Relaxed structures from a DFT study of the asymmetric 41.0° grain boundary (1 -11 7)/(3 -3 1) (Σ57) in CsCl-type NiAl

They can include metastable forms and reference structures, such as a clean host or a free molecule. Learned potentials proposed many of the starting structures, and made any amorphous part.

A form of the boundary (140 Al and 140 Ni atoms), relaxed in r2SCAN:
280
Lattice="10.7152 0 -0.0118 3.8269 10.0085 -0.0031 1.9025 0.1463 31.4285" pbc="T T T"
Ni 1.913 5.004 0
Al 4.976 1.371 0.105
Ni 11.88 7.764 0.221
Al 4.209 4.132 0.312
Ni 7.289 0.514 0.419
Al 3.451 6.879 0.522
Ni 6.504 3.263 0.624
Al 13.404 9.629 0.749
Ni 5.746 5.992 0.846
Al 8.808 2.379 0.988
Ni 4.983 8.745 1.101
Al 8.028 5.13 1.245
Ni 11.125 1.495 1.341
Al 7.261 7.865 1.46
Ni 10.333 4.245 1.583
Al 2.684 0.603 1.661
Ni 9.568 7.008 1.767
Al 1.922 3.351 1.87
Ni 8.794 9.725 1.953
Al 11.867 6.117 2.063
Ni 4.246 2.485 2.153
Al 11.09 8.892 2.287
Ni 3.438 5.258 2.389
Al 6.516 1.605 2.51
Ni 13.397 7.991 2.625
Al 5.751 4.363 2.744
Ni 8.804 0.725 2.803
Al 4.976 7.11 2.926
Ni 8.039 3.47 3.08
Al 4.208 9.886 3.153
Al 10.348 2.587 3.424
Ni 7.234 6.272 3.39
Al 9.514 5.359 3.646
Ni 6.486 8.969 3.602
Ni 1.925 1.663 3.783
Ni 11.843 4.499 3.912
Al 8.79 8.097 3.862
Al 4.256 0.826 3.974
Ni 11.074 7.232 4.067
Al 3.468 3.607 4.178
Ni 10.335 9.979 4.454
Ni 5.808 2.694 4.625
Al 13.378 6.444 4.597
Al 12.616 9.093 4.687
Ni 4.913 5.506 4.755
Al 8.093 1.781 4.873
Ni 4.241 8.323 4.896
Al 7.299 4.634 5.15
Ni 10.373 0.893 5.315
Ni 9.595 3.608 5.544
Al 6.344 7.317 5.598
Al 11.888 2.793 5.815
Ni 8.06 9.261 5.834
Al 1.952 0.05 5.874
Ni 3.568 1.976 5.884
Al 10.939 5.578 5.883
Ni 8.66 6.595 5.861
Ni 2.684 4.666 6.177
Al 10.408 8.381 6.235
Al 5.071 4 6.648
Al 5.723 1.042 6.738
Ni 8.106 0.224 6.761
Ni 7.334 2.91 6.779
Ni 4.151 6.663 6.844
Al 14.034 8.938 7.027
Ni 6.757 5.495 7.388
Al 9.483 2.094 7.525
Al 12.518 6.495 7.591
Al 9.063 4.801 7.749
Ni 11.461 4.103 7.814
Ni 3.504 0.498 7.913
Al 3.048 3.024 7.863
Ni 10.118 6.887 7.946
Al 7.737 7.944 7.92
Al 1.143 1.25 8.339
Ni 5.375 8.859 8.348
Ni 9.738 0.166 8.943
Ni 7.308 1.043 8.931
Al 5.245 6.541 8.906
Al 7.24 3.442 8.978
Al 11.475 8.602 9.136
Ni 4.97 4.139 9.223
Ni 13.767 7.583 9.191
Al 5.062 1.665 9.449
Al 2.818 5.067 9.557
Ni 9.036 9.173 9.653
Ni 11.309 5.913 9.832
Ni 2.832 2.497 10.043
Al 11.242 3.448 10.113
Al 8.997 6.751 10.071
Al 2.886 0.076 10.158
Ni 6.763 7.695 10.426
Ni 8.982 4.341 10.48
Al 8.97 1.854 10.649
Ni 11.324 1.059 10.675
Al 4.455 8.647 10.74
Al 6.668 5.235 10.805
Ni 6.643 2.737 11.133
Ni 4.409 6.134 11.144
Ni 12.857 9.405 11.138
Al 6.704 0.299 11.304
Al 12.824 7.004 11.409
Al 4.368 3.656 11.519
Ni 10.553 7.882 11.625
Ni 4.397 1.197 11.837
Ni 12.759 4.539 11.806
Al 8.273 8.756 12.042
Al 10.503 5.427 12.092
Al 2.081 2.087 12.237
Ni 10.441 2.963 12.412
Ni 8.208 6.297 12.358
Ni 5.954 9.627 12.448
Al 5.938 7.187 12.742
Al 10.489 0.491 12.812
Al 8.179 3.826 12.757
Ni 8.184 1.364 13.018
Ni 5.896 4.728 13.096
Ni 14.361 8.036 13.064
Al 3.61 5.604 13.422
Al 12.029 8.925 13.37
Al 5.912 2.268 13.451
Ni 12.032 6.469 13.733
Ni 9.744 9.83 13.702
Ni 3.603 3.175 13.822
Al 9.743 7.359 14.006
Al 3.632 0.695 14.108
Al 12.003 4.016 14.092
Ni 9.72 4.885 14.378
Ni 7.462 8.245 14.356
Ni 12.016 1.566 14.451
Al 9.703 2.43 14.736
Al 7.444 5.783 14.714
Al 5.16 9.119 14.723
Ni 5.153 6.674 15.046
Ni 7.431 3.326 15.105
Ni 13.548 9.983 15.052
Al 13.567 7.537 15.349
Al 7.434 0.864 15.386
Al 5.158 4.216 15.413
Ni 13.563 5.079 15.703
Ni 11.258 8.404 15.655
Ni 5.151 1.754 15.775
Al 11.252 5.943 16.018
Al 8.976 9.294 16.045
Al 2.843 2.622 16.081
Ni 8.979 6.832 16.325
Ni 2.862 0.175 16.379
Ni 11.257 3.484 16.385
Al 11.249 1.039 16.708
Al 8.966 4.375 16.717
Al 6.706 7.728 16.695
Ni 4.394 8.592 16.979
Ni 8.948 1.913 17.075
Ni 6.69 5.274 17.052
Al 4.407 6.142 17.339
Al 12.778 9.463 17.323
Al 6.666 2.799 17.424
Ni 12.807 6.983 17.609
Ni 6.666 0.328 17.729
Ni 4.378 3.689 17.698
Al 12.8 4.555 18.008
Al 10.498 7.89 17.98
Al 4.381 1.233 18.06
Ni 10.514 5.431 18.334
Ni 2.049 2.122 18.366
Ni 8.226 8.794 18.412
Al 5.921 9.668 18.618
Al 10.472 2.971 18.688
Al 8.231 6.333 18.673
Ni 10.456 0.531 18.982
Ni 5.969 7.195 19.018
Ni 8.202 3.861 19.072
Al 14.329 8.071 19.194
Al 5.907 4.731 19.338
Al 8.137 1.403 19.388
Ni 3.651 5.619 19.624
Ni 12.013 8.961 19.593
Ni 5.857 2.276 19.805
Al 12.042 6.502 19.912
Al 3.586 3.155 20.021
Al 9.706 9.86 20.127
Ni 3.553 0.753 20.292
Ni 12.001 4.024 20.286
Ni 9.767 7.422 20.297
Al 9.742 4.923 20.626
Al 11.955 1.511 20.69
Al 7.44 8.305 20.782
Ni 5.086 9.1 20.756
Ni 9.647 2.464 21.005
Ni 7.428 5.817 20.95
Al 5.168 6.71 21.318
Al 13.524 10.082 21.273
Al 7.413 3.407 21.359
Ni 13.578 7.661 21.388
Ni 5.101 4.246 21.599
Ni 7.373 0.985 21.778
Al 13.592 5.092 21.874
Al 11.348 8.493 21.981
Ni 2.643 2.576 22.24
Ni 11.44 6.019 22.208
Al 4.935 1.556 22.294
Al 11.164 3.617 22.525
Al 9.17 6.716 22.453
Ni 9.102 9.116 22.5
Ni 6.672 9.992 22.487
Ni 11.035 1.3 23.083
Al 15.267 8.908 23.091
Al 8.673 2.214 23.51
Ni 6.292 3.271 23.485
Ni 12.905 9.66 23.517
Ni 4.949 6.056 23.617
Al 13.361 7.134 23.567
Al 7.347 5.357 23.682
Al 3.892 3.663 23.839
Al 6.927 8.065 23.906
Ni 9.653 4.663 24.042
Al 2.376 1.22 24.403
Ni 12.259 3.495 24.587
Ni 9.076 7.248 24.651
Al 10.687 9.116 24.692
Ni 8.304 9.935 24.67
Al 11.339 6.158 24.783
Al 6.001 1.777 25.195
Ni 13.725 5.492 25.254
Al 5.471 4.58 25.548
Ni 12.842 8.182 25.547
Ni 8.35 0.897 25.597
Ni 7.75 3.563 25.57
Al 4.522 7.365 25.615
Al 14.458 10.108 25.556
Al 10.066 2.841 25.833
Ni 6.815 6.55 25.886
Ni 6.036 9.265 26.115
Al 9.11 5.524 26.28
Ni 12.169 1.835 26.535
Al 8.317 8.377 26.557
Al 3.793 1.065 26.744
Ni 11.497 4.652 26.676
Al 3.031 3.714 26.833
Ni 10.602 7.464 26.805
Ni 6.075 0.179 26.977
Al 12.942 6.551 27.252
Ni 5.336 2.926 27.363
Ni 4.567 5.659 27.518
Al 12.154 9.333 27.456
Al 7.62 2.061 27.568
Ni 14.485 8.495 27.648
Ni 9.924 1.19 27.828
Al 6.896 4.799 27.785
Ni 9.176 3.887 28.04
Al 6.062 7.571 28.007
Al 12.202 0.272 28.278
Ni 8.371 6.688 28.35
Al 11.434 3.048 28.504
Ni 7.606 9.433 28.628
Al 10.658 5.795 28.687
Ni 3.013 2.167 28.806
Al 9.894 8.553 28.921
Ni 12.972 4.9 29.041
Al 5.32 1.266 29.144
Ni 12.164 7.673 29.278
Al 4.543 4.041 29.367
Ni 7.616 0.433 29.478
Al 14.488 6.807 29.561
Ni 6.841 3.15 29.663
Ni 6.077 5.913 29.848
Al 13.726 9.555 29.77
Al 9.149 2.293 29.971
Ni 5.285 8.663 30.09
Al 8.382 5.028 30.185
Ni 11.427 1.413 30.33
Al 7.601 7.78 30.443
Ni 10.664 4.167 30.584
Al 3.006 0.529 30.681
Ni 9.906 6.895 30.807
Al 12.959 3.28 30.909
Ni 9.121 9.645 31.011
Al 12.201 6.026 31.118
Ni 4.529 2.394 31.21
Al 11.434 8.787 31.326

A form of the boundary (145 Al and 145 Ni atoms), relaxed in r2SCAN:
290
Lattice="10.7152 0 -0.0064 3.8269 10.0085 0.0025 -1.824 5.6579 32.5408" pbc="T T T"
Ni 0 0 0
Al 6.887 6.391 0.106
Ni 9.947 2.745 0.213
Al 6.127 9.152 0.306
Ni 9.19 5.518 0.436
Al 1.543 1.882 0.519
Ni 8.421 8.273 0.64
Al 11.487 4.628 0.766
Ni 3.849 0.995 0.86
Al 10.712 7.382 1.015
Ni 3.074 3.741 1.111
Ni 13.022 6.497 1.346
Al 9.944 10.124 1.251
Al 5.36 2.853 1.44
Al 4.597 5.609 1.625
Ni 12.229 9.25 1.571
Ni 7.688 1.979 1.764
Ni 6.919 4.725 1.931
Al 3.818 8.365 1.856
Al 9.953 1.108 2.074
Ni 6.149 7.531 2.148
Al 9.199 3.868 2.296
Ni 5.34 10.254 2.374
Al 8.438 6.627 2.503
Ni 11.496 2.971 2.615
Al 7.652 9.389 2.745
Al 3.059 2.098 2.945
Ni 10.704 5.734 2.876
Al 2.287 4.852 3.201
Ni 9.926 8.503 3.182
Ni 5.318 1.224 3.38
Al 12.224 7.603 3.416
Ni 4.568 3.974 3.532
Ni 3.825 6.692 3.697
Al 11.446 10.368 3.658
Al 6.895 3.071 3.773
Al 6.147 5.856 3.913
Ni 13.744 9.475 3.928
Ni 9.195 2.208 4.151
Al 5.339 8.65 4.203
Ni 8.426 5.006 4.405
Al 0.76 1.339 4.497
Ni 7.66 7.734 4.555
Al 10.704 4.068 4.673
Ni 6.855 10.518 4.848
Ni 2.303 3.18 5.021
Al 9.912 6.861 5.012
Ni 12.18 5.971 5.288
Al 9.173 9.592 5.323
Al 4.505 2.362 5.482
Ni 11.501 8.74 5.529
Ni 6.76 1.512 5.743
Ni 6.157 4.236 5.655
Al 3.832 5.08 5.73
Al 3.086 7.751 5.731
Ni 5.439 6.968 5.834
Al 12.996 10.636 5.998
Al 8.344 3.297 6.196
Ni 4.606 9.74 6.358
Ni 10.614 2.433 6.513
Al 7.622 6.022 6.596
Al 6.878 8.808 6.551
Ni 9.897 5.058 6.716
Al 1.488 4.25 6.981
Al 2.306 1.518 7.149
Al 11.322 7.166 7.441
Ni 8.509 10.802 7.527
Ni 13.171 8.949 7.608
Al 5.905 3.009 7.653
Ni 5.397 5.45 7.676
Al 10.977 10.081 7.696
Ni 3.561 3.546 7.79
Ni 2.834 6.177 7.801
Al 4.611 7.81 7.98
Al 8.885 8.494 8.392
Ni 8.968 6.14 8.73
Ni 6.538 9.43 8.749
Ni 0.763 2.668 8.755
Ni 11.247 5.228 8.772
Al 9.221 3.616 8.877
Al 4.265 10.303 8.856
Al 6.748 6.857 9.121
Ni 12.757 10.956 9.368
Ni 6.83 4.366 9.455
Al 4.374 5.347 9.708
Al 6.809 1.918 9.794
Al 2.169 8.519 9.805
Ni 4.575 2.836 9.949
Ni 10.545 9.479 10.061
Al 2.218 3.754 10.2
Al 8.24 10.426 10.214
Ni 2.135 6.185 10.265
Al 10.55 7.019 10.36
Ni 5.951 11.26 10.578
Ni 8.27 7.946 10.697
Al -0.151 2.108 10.938
Ni 10.569 4.533 10.873
Al 5.889 8.773 10.943
Al 8.308 5.474 11.03
Ni 8.341 3.031 11.264
Ni 5.998 6.293 11.42
Ni 3.653 9.712 11.362
Al 5.987 3.863 11.678
Al 3.703 7.229 11.703
Al 12.084 10.556 11.679
Ni 3.68 4.757 11.981
Ni 12.071 8.089 12.033
Ni 9.748 11.41 11.97
Al 3.665 2.305 12.235
Al 9.778 8.965 12.335
Al 1.381 5.625 12.418
Ni 1.406 3.167 12.598
Ni 7.478 9.846 12.551
Ni 9.797 6.504 12.704
Al 5.224 10.749 12.929
Al 9.785 4.045 13.042
Al 7.504 7.405 12.993
Ni 7.482 4.947 13.337
Ni 5.21 8.295 13.28
Ni 2.923 11.61 13.264
Al 7.495 2.474 13.61
Al 2.912 9.163 13.642
Al 5.188 5.811 13.673
Ni 5.181 3.345 13.948
Ni 11.321 10.015 13.948
Ni 2.904 6.716 14.009
Al 2.903 4.235 14.301
Al 11.319 7.573 14.322
Al 9.017 10.9 14.268
Ni 9.029 8.436 14.647
Ni 6.737 11.794 14.582
Ni 0.595 5.124 14.683
Al 0.619 2.665 14.939
Al 6.744 9.339 14.92
Al 9.012 5.985 14.988
Ni 9.008 3.532 15.287
Ni 6.727 6.882 15.301
Ni 4.466 10.22 15.253
Al 6.713 4.404 15.627
Al 4.447 7.762 15.602
Al 12.87 11.094 15.578
Ni 2.153 8.635 15.928
Ni 10.569 11.954 15.924
Ni 4.428 5.297 15.968
Al 10.562 9.508 16.25
Al 4.436 2.837 16.268
Al 2.137 6.174 16.287
Ni 2.13 3.727 16.613
Ni 10.546 7.047 16.609
Ni 8.271 10.385 16.569
Al 8.251 7.92 16.935
Al 5.986 11.278 16.91
Al -0.171 4.587 16.959
Ni 5.972 8.8 17.236
Ni 8.233 5.461 17.284
Ni 3.69 12.15 17.25
Al 3.687 9.697 17.549
Al 5.955 6.342 17.617
Al 12.08 13.017 17.598
Ni 3.67 7.246 17.89
Ni 12.104 10.558 17.854
Ni 5.962 3.888 17.955
Al 1.38 8.109 18.215
Al 9.796 11.446 18.236
Al 3.681 4.782 18.269
Ni 9.794 8.966 18.528
Ni 1.377 5.667 18.589
Ni 7.518 12.336 18.589
Al 9.787 6.519 18.895
Al 7.511 9.871 18.864
Al 5.203 13.208 18.927
Ni 5.217 10.734 19.2
Ni 9.775 4.072 19.273
Ni 7.489 7.387 19.257
Al 5.195 8.277 19.544
Al 2.914 11.637 19.495
Al 7.475 4.933 19.608
Ni 2.902 9.178 19.833
Ni 11.293 12.515 19.939
Ni 5.221 5.836 19.986
Al 11.318 10.057 20.119
Al 2.921 6.717 20.202
Al 9.034 13.377 20.302
Ni 0.628 7.593 20.504
Ni 2.95 4.272 20.567
Ni 9.019 10.925 20.556
Al 8.995 8.453 20.834
Al 0.614 5.126 20.858
Al 6.711 11.818 20.859
Ni 6.701 9.389 21.117
Ni 9.046 5.97 21.175
Ni 4.358 12.651 21.273
Al 4.391 10.208 21.507
Al 6.81 6.909 21.594
Al 12.85 13.573 21.599
Ni 2.13 11.149 21.664
Ni 4.429 7.736 21.84
Ni 6.748 4.422 21.959
Al 2.148 8.663 22.177
Al 4.459 5.256 22.323
Ni 10.564 9.496 22.272
Al 10.481 11.928 22.337
Ni 2.153 6.203 22.476
Ni 8.124 12.846 22.588
Al 10.53 7.163 22.732
Al 5.889 13.764 22.742
Al 8.325 10.334 22.829
Ni 5.869 11.315 23.082
Ni -0.058 4.726 23.169
Al 5.95 8.825 23.416
Al 8.434 5.379 23.681
Al 3.478 12.066 23.66
Ni 6.16 6.252 23.788
Ni 3.73 9.542 23.807
Ni 1.451 10.454 23.765
Ni 11.936 13.014 23.782
Al 3.814 7.188 24.145
Al 8.088 7.872 24.557
Ni 9.865 9.504 24.736
Ni 9.138 12.136 24.747
Al 1.722 5.601 24.841
Ni -0.472 6.733 24.929
Ni 7.302 10.232 24.861
Al 6.794 12.673 24.884
Ni 4.19 4.88 25.01
Al 1.376 8.516 25.096
Al 10.392 14.164 25.388
Al 11.211 11.432 25.556
Ni 2.802 10.624 25.821
Al 5.077 9.66 25.941
Al 5.821 6.874 25.986
Ni 2.085 13.249 26.024
Ni 8.093 5.942 26.179
Al 4.355 12.385 26.341
Al -0.297 5.046 26.539
Ni 7.26 8.713 26.703
Al 9.612 7.93 26.806
Al 8.867 10.602 26.807
Ni 5.938 14.17 26.794
Ni 6.542 11.446 26.882
Ni 1.198 6.942 27.008
Al 8.194 13.32 27.055
Al 3.526 6.089 27.214
Ni 0.519 9.711 27.249
Al 2.787 8.82 27.525
Ni 10.395 12.502 27.516
Ni 5.844 5.164 27.689
Al 1.995 11.613 27.864
Ni 5.039 7.948 27.982
Al 11.938 14.343 28.04
Ni 4.272 10.676 28.132
Al 7.359 7.032 28.334
Ni 3.504 13.473 28.386
Ni -1.045 6.207 28.609
Al 6.552 9.826 28.624
Ni 8.874 8.99 28.84
Al 5.803 12.611 28.764
Al 1.253 5.314 28.879
Ni 8.13 11.708 29.005
Al 0.474 8.079 29.121
Ni 7.381 14.458 29.157
Al 10.411 10.83 29.336
Ni 2.772 7.179 29.355
Al 9.639 13.583 29.592
Ni 1.995 9.948 29.661
Al 5.047 6.293 29.792
Ni 1.203 12.711 29.922
Al 4.26 9.055 30.034
Ni 7.359 5.427 30.163
Al 3.5 11.814 30.241
Ni 6.549 8.151 30.389
Al 2.746 14.574 30.463
Ni 5.78 10.957 30.606
Al 8.88 7.317 30.681
Ni 5.01 13.703 30.773
Al 8.102 10.073 30.912
Ni 0.47 6.432 30.966
Al 7.339 12.829 31.097
Ni 10.392 9.185 31.185
Al 2.754 5.558 31.286
Ni 9.625 11.941 31.426
Al 1.987 8.3 31.522
Ni 8.849 14.687 31.677
Al 1.212 11.053 31.771
Ni 4.278 7.409 31.897
Al 11.156 13.8 32.018
Ni 3.509 10.164 32.101
Al 6.572 6.53 32.231
Ni 2.751 12.937 32.324
Al 5.812 9.291 32.431

A form of the boundary (145 Al and 145 Ni atoms), relaxed in r2SCAN:
290
Lattice="10.7152 0 -0.0034 3.8269 10.0085 -0.0083 -1.4865 -3.2471 32.5376" pbc="T T T"
Ni 5.358 0 0
Al 12.26 6.357 0.09
Ni 4.563 2.764 0.181
Al 11.497 9.125 0.29
Ni 3.851 5.48 0.408
Al 6.875 1.885 0.54
Ni 13.815 8.214 0.598
Al 6.121 4.61 0.756
Ni 9.221 1.05 0.864
Al 5.369 7.345 0.976
Ni 8.423 3.789 1.112
Al 0.783 0.111 1.192
Ni 7.66 6.488 1.316
Al 10.715 2.909 1.483
Ni 6.903 9.185 1.522
Al 9.947 5.654 1.705
Ni 2.284 2.022 1.801
Al 9.194 8.356 1.924
Al 4.583 1.094 2.079
Ni 12.213 4.76 2.07
Ni 11.502 7.49 2.194
Al 3.798 3.859 2.337
Ni 6.906 0.211 2.353
Al 3.087 6.563 2.459
Ni 6.092 2.985 2.594
Al 13.048 9.388 2.605
Ni 5.386 5.719 2.826
Al 8.418 2.172 2.92
Ni 4.597 8.468 3.06
Al 7.654 4.865 3.194
Ni 10.758 1.214 3.288
Al 6.9 7.583 3.404
Al 2.343 0.265 3.51
Ni 9.905 4.052 3.562
Ni 9.162 6.715 3.908
Al 1.526 3.16 3.955
Ni 8.389 9.445 4.062
Ni 3.813 2.161 4.217
Al 11.415 5.874 4.242
Ni 13.065 7.765 4.32
Al 6.155 1.299 4.373
Al 10.745 8.599 4.351
Ni 2.989 5.049 4.505
Ni 8.469 0.503 4.551
Al 5.346 4.093 4.636
Al 4.596 6.813 4.892
Ni 7.714 3.296 5.102
Ni 6.846 5.941 5.197
Al -0.057 -0.511 5.307
Al 9.997 2.327 5.301
Ni 1.615 1.254 5.424
Ni 6.089 8.655 5.45
Al 9.167 5.147 5.992
Al 8.314 7.886 5.963
Ni 6.01 -0.247 6.32
Ni 5.45 2.431 6.294
Al 3.142 3.384 6.342
Al 12.942 6.64 6.346
Al 3.723 0.55 6.36
Ni 10.534 7.161 6.368
Ni 12.305 9.034 6.375
Ni 11.573 4.597 6.55
Al 7.629 1.453 6.697
Ni 4.831 5.117 6.745
Al 0.992 2.244 7.355
Ni 9.357 3.111 7.426
Ni 1.28 -0.231 7.486
Al 6.996 3.979 7.528
Ni 7.256 6.365 7.488
Al 5.076 7.366 7.597
Al 9.719 0.483 7.837
Ni 13.532 8.051 8.252
Al 11.096 9.012 8.335
Al 4.876 2.437 8.487
Al 2.953 5.524 8.478
Ni 11.378 6.522 8.596
Ni 4.931 -0.105 8.658
Al 8.947 7.37 8.793
Ni 2.564 3.225 8.884
Al 10.99 4.163 8.984
Al 2.704 0.764 9.104
Ni 8.66 4.904 9.274
Ni 6.593 8.267 9.318
Ni 11.104 1.604 9.515
Al 8.73 2.452 9.637
Al 6.413 5.796 9.622
Al 0.489 -0.831 9.751
Ni 8.846 -0.002 10.088
Ni 6.484 3.361 10.106
Ni 4.245 6.771 10.098
Al 6.51 0.902 10.3
Al 4.209 4.254 10.438
Al 12.641 7.566 10.398
Ni 10.335 8.463 10.57
Ni 4.237 1.807 10.712
Ni 1.896 5.117 10.664
Al 10.327 6.005 10.891
Al 4.244 -0.666 10.97
Al 1.902 2.667 11.107
Ni 8.073 6.883 11.177
Ni 10.302 3.546 11.288
Ni 1.962 0.215 11.407
Al 8.048 4.446 11.631
Al 10.338 1.088 11.729
Al 5.808 7.782 11.661
Ni 8.017 1.972 11.957
Ni 5.752 5.334 11.952
Ni 3.468 8.634 12.019
Al 8.027 -0.51 12.329
Al 3.444 6.175 12.345
Al 5.745 2.852 12.367
Ni 5.745 0.389 12.649
Ni 11.849 7.021 12.633
Ni 3.441 3.717 12.705
Al 9.572 7.93 12.919
Al 3.467 1.268 13.019
Al 11.857 4.59 12.971
Ni 3.469 -1.175 13.313
Ni 9.587 5.479 13.261
Ni 1.16 2.141 13.384
Al 9.573 3.02 13.622
Al 7.302 6.368 13.59
Al 1.167 -0.319 13.671
Ni 5.003 7.232 13.949
Ni 9.571 0.555 13.972
Ni 7.299 3.909 13.953
Al 7.281 1.436 14.293
Al 5.004 4.783 14.293
Al 13.403 8.103 14.294
Ni 7.274 -1.029 14.614
Ni 2.702 5.645 14.631
Ni 4.993 2.316 14.662
Al 11.112 6.529 14.929
Al 4.99 -0.142 14.964
Al 2.701 3.197 14.98
Ni 2.693 0.745 15.326
Ni 11.119 4.069 15.282
Ni 8.819 7.415 15.251
Al 11.101 1.605 15.626
Al 8.822 4.953 15.574
Al 6.527 8.286 15.612
Ni 8.81 2.487 15.934
Ni 6.54 5.827 15.924
Ni 0.4 -0.847 15.955
Al 8.804 0.028 16.272
Al 6.523 3.369 16.267
Al 4.241 6.711 16.263
Ni 6.506 0.911 16.611
Ni 4.235 4.251 16.601
Ni 12.645 7.585 16.579
Al 6.518 -1.548 16.923
Al 1.944 5.133 16.908
Al 4.223 1.786 16.961
Ni 10.352 5.993 17.209
Ni 4.226 -0.676 17.284
Ni 1.926 2.67 17.253
Al 1.933 0.21 17.606
Al 10.344 3.542 17.555
Al 8.055 6.88 17.571
Ni 10.343 1.094 17.903
Ni 8.052 4.422 17.872
Ni 5.772 7.767 17.92
Al -0.358 -1.365 18.24
Al 8.041 1.956 18.242
Al 5.764 5.302 18.242
Ni 8.042 -0.493 18.586
Ni 5.746 2.83 18.582
Ni 3.474 6.183 18.563
Al 5.743 0.371 18.945
Al 3.472 3.718 18.913
Al 11.878 7.058 18.864
Ni 11.885 4.597 19.151
Ni 9.576 7.914 19.222
Ni 3.458 1.26 19.274
Al 9.579 5.47 19.516
Al 3.474 -1.192 19.616
Al 1.188 2.148 19.564
Ni 9.604 3.021 19.829
Ni 1.196 -0.282 19.902
Ni 7.3 6.349 19.885
Al 9.601 0.564 20.19
Al 7.3 3.887 20.168
Al 5.018 7.248 20.206
Ni 9.577 -1.895 20.516
Ni 7.293 1.405 20.583
Ni 5.028 4.767 20.577
Al 2.707 5.65 20.806
Al 7.238 -1.043 20.874
Al 4.997 2.292 20.903
Ni 11.083 6.524 21.128
Ni 2.743 3.193 21.247
Ni 4.972 -0.144 21.358
Al 11.143 4.071 21.428
Al 2.718 0.733 21.644
Al 8.802 7.404 21.565
Ni 8.808 4.931 21.823
Ni 11.149 1.621 21.871
Ni 2.71 -1.724 21.965
Al 0.405 -0.828 22.137
Al 8.836 2.485 22.097
Al 6.535 5.836 22.235
Ni 8.8 -0.033 22.437
Ni 6.561 3.377 22.429
Ni 4.2 6.741 22.447
Al 12.556 7.569 22.784
Al 6.632 0.942 22.913
Al 4.315 4.287 22.898
Ni 1.941 5.134 23.02
Ni 6.452 -1.529 23.216
Ni 4.385 1.835 23.261
Al 10.341 5.974 23.431
Al 2.055 2.576 23.551
Al 4.098 -0.632 23.742
Ni 10.481 3.513 23.65
Ni 1.667 0.217 23.939
Ni 8.115 6.843 23.877
Al 8.169 4.301 24.048
Al 10.092 1.215 24.057
Al 1.949 -2.273 24.2
Ni -0.487 -1.312 24.282
Al 3.326 6.255 24.697
Al 7.969 -0.627 24.938
Ni 5.789 0.374 25.047
Al 6.05 2.759 25.007
Ni 11.765 6.969 25.049
Ni 3.689 3.627 25.109
Al 12.053 4.494 25.18
Ni 8.215 1.622 25.79
Al 5.416 5.285 25.837
Ni 1.473 2.141 25.984
Ni 0.74 -2.296 26.16
Ni 2.512 -0.422 26.167
Al 0.103 0.098 26.189
Al 9.903 3.354 26.192
Ni 7.595 4.307 26.241
Al 9.322 6.188 26.175
Ni 7.036 6.985 26.215
Al 3.878 1.591 26.543
Al 4.731 -1.147 26.572
Ni 6.956 -1.916 27.085
Ni 11.43 5.484 27.111
Al 3.048 4.412 27.233
Al 13.102 7.25 27.228
Ni 6.199 0.797 27.337
Ni 5.331 3.442 27.433
Al 8.449 -0.075 27.643
Al 7.699 2.646 27.899
Ni 10.056 1.69 28.03
Ni 4.577 6.236 27.984
Al 2.3 -1.861 28.183
Ni -0.02 -1.027 28.215
Al 6.891 5.439 28.161
Al 1.63 0.865 28.293
Ni 9.232 4.577 28.318
Ni 4.656 -2.707 28.473
Ni 3.883 0.024 28.627
Al 11.519 3.579 28.58
Ni 3.14 2.687 28.973
Al 10.702 6.474 29.025
Al 6.145 -0.844 29.13
Ni 2.287 5.525 29.247
Al 5.392 1.874 29.341
Ni 8.448 -1.729 29.475
Al 4.627 4.567 29.615
Ni 7.659 1.019 29.708
Al -0.003 -2.649 29.93
Ni 6.953 3.753 29.941
Al 9.958 0.176 30.076
Al 9.247 2.879 30.198
Ni 6.139 6.527 30.182
Ni 1.543 -0.752 30.34
Ni 0.832 1.978 30.464
Al 8.462 5.644 30.456
Al 3.851 -1.618 30.61
Ni 10.761 4.716 30.734
Al 3.098 1.084 30.829
Ni 6.143 -2.447 31.013
Al 2.331 3.829 31.052
Ni 5.385 0.25 31.219
Al 12.262 6.627 31.342
Ni 4.623 2.95 31.423
Al 7.676 -0.607 31.558
Ni 3.825 5.688 31.671
Al 6.924 2.128 31.779
Ni -0.77 -1.475 31.937
Al 6.17 4.853 31.995
Ni 9.195 1.258 32.127
Al 1.548 -2.387 32.244
Al 0.785 0.382 32.444
Ni 8.483 3.974 32.354
